Relaxed crystal structures

Rb3OI (P63/mmc), relaxed in r2SCAN+rVV10:
{"group": "P6_3/mmc", "cell": {"a": 7.791, "c": 19.532}, "sites": [["Rb", "6h", 0.4833, 0.9666, 0.25], ["Rb", "12k", 0.166, 0.332, 0.0812], ["O", "2a", 0, 0, 0], ["O", "4f", "1/3", "2/3", 0.1599], ["I", "2b", 0, 0, 0.25], ["I", "4f", "1/3", "2/3", 0.5854]]}

Rb3OCl (Pnma), relaxed in r2SCAN+rVV10:
{"group": "Pnma", "cell": {"a": 8.583, "b": 4.289, "c": 15.479}, "sites": [["Rb", "4c", 0.0228, 0.25, 0.0971], ["Rb", "4c", 0.1671, 0.25, 0.503], ["Rb", "4c", 0.3048, 0.25, 0.7888], ["O", "4c", 0.1745, 0.25, 0.9382], ["Cl", "4c", 0.4081, 0.25, 0.1739]]}

Cs3OCl (Pnma), relaxed in r2SCAN+rVV10:
{"group": "Pnma", "cell": {"a": 9.383, "b": 4.38, "c": 16.182}, "sites": [["Cs", "4c", 0.0305, 0.25, 0.1005], ["Cs", "4c", 0.1716, 0.25, 0.5006], ["Cs", "4c", 0.2876, 0.25, 0.7895], ["O", "4c", 0.1636, 0.25, 0.9377], ["Cl", "4c", 0.4234, 0.25, 0.1709]]}

Na3OI (P63/mmc), relaxed in r2SCAN+rVV10:
{"group": "P6_3/mmc", "cell": {"a": 6.664, "c": 16.252}, "sites": [["Na", "6h", 0.4722, 0.9444, 0.25], ["Na", "12k", 0.1659, 0.3318, 0.079], ["O", "2a", 0, 0, 0], ["O", "4f", "1/3", "2/3", 0.1498], ["I", "2b", 0, 0, 0.25], ["I", "4f", "1/3", "2/3", 0.5992]]}
